Relaxed crystal structures

SrSiF6·2H2O (C2/m), relaxed in r2SCAN:
{"group": "C2/m", "cell": {"a": 10.632, "b": 6.721, "c": 4.981, "beta": 127.68}, "sites": [["Sr", "2a", 0, 0, 0], ["Si", "2d", 0.5, 0, 0.5], ["F", "4i", 0.6927, 0, 0.6524], ["F", "8j", 0.5428, 0.1783, 0.7872], ["O", "4i", 0.1657, 0, 0.659], ["H", "8j", 0.2365, 0.1116, 0.7759]]}

SrCaSi2F12 (R-3m), relaxed in r2SCAN:
{"group": "R-3m", "cell": {"a": 6.907, "c": 13.001}, "sites": [["Sr", "3a", 0, 0, 0], ["Ca", "3b", 0, 0, 0.5], ["Si", "6c", 0, 0, 0.2567], ["F", "18h", 0.887, 0.113, 0.3356], ["F", "18h", 0.1142, 0.8858, 0.1807]]}

SrSiF6 (R-3m), relaxed in PBE0:
{"group": "R-3m", "cell": {"a": 7.031, "c": 6.675}, "sites": [["Sr", "3a", 0, 0, 0], ["Si", "3b", 0, 0, 0.5], ["F", "18h", 0.1117, 0.8883, 0.6501]]}

SrSiF6 (R-3), relaxed in PBE0:
{"group": "R-3", "cell": {"a": 5.631, "c": 14.249}, "sites": [["Sr", "3a", 0, 0, 0], ["Si", "3b", 0, 0, 0.5], ["F", "18f", 0.2716, 0.3966, 0.0981]]}

SrMgSi2F12 (P-3), relaxed in r2SCAN:
{"group": "P-3", "cell": {"a": 4.96, "c": 9.057}, "sites": [["Sr", "1a", 0, 0, 0], ["Mg", "1b", 0, 0, 0.5], ["Si", "2d", "1/3", "2/3", 0.2665], ["F", "6g", 0.386, 0.4203, 0.1576], ["F", "6g", 0.0882, 0.3621, 0.3745]]}

SrCaSi2F12 (R-3), relaxed in r2SCAN:
{"group": "R-3", "cell": {"a": 5.194, "c": 28.21}, "sites": [["Sr", "3a", 0, 0, 0], ["Ca", "3b", 0, 0, 0.5], ["Si", "6c", 0, 0, 0.2463], ["F", "18f", 0.6701, 0.6003, 0.0521], ["F", "18f", 0.655, 0.061, 0.1216]]}

SrCaSi2F12 (P-42m), relaxed in r2SCAN:
{"group": "P-42m", "cell": {"a": 4.641, "c": 8.834}, "sites": [["Sr", "1a", 0, 0, 0], ["Ca", "1c", 0, 0, 0.5], ["Si", "2h", 0.5, 0.5, 0.2603], ["F", "4n", 0.2397, 0.2397, 0.2617], ["F", "4n", 0.3206, 0.3206, 0.8767], ["F", "4n", 0.3128, 0.3128, 0.6087]]}

SrCaSi2F12 (P2), relaxed in r2SCAN:
{"group": "P2", "cell": {"a": 4.608, "b": 4.552, "c": 9.087, "beta": 98.7}, "sites": [["Sr", "1a", 0, 0, 0], ["Ca", "1b", 0, -0.1483, 0.5], ["Si", "2e", 0.4728, 0.3878, 0.2624], ["F", "2e", 0.7363, 0.6433, 0.2629], ["F", "2e", 0.2047, 0.1315, 0.2665], ["F", "2e", 0.688, 0.21, 0.4023], ["F", "2e", 0.2565, 0.5499, 0.1135], ["F", "2e", 0.3146, 0.5959, 0.3804], ["F", "2e", 0.6142, 0.1776, 0.1375]]}
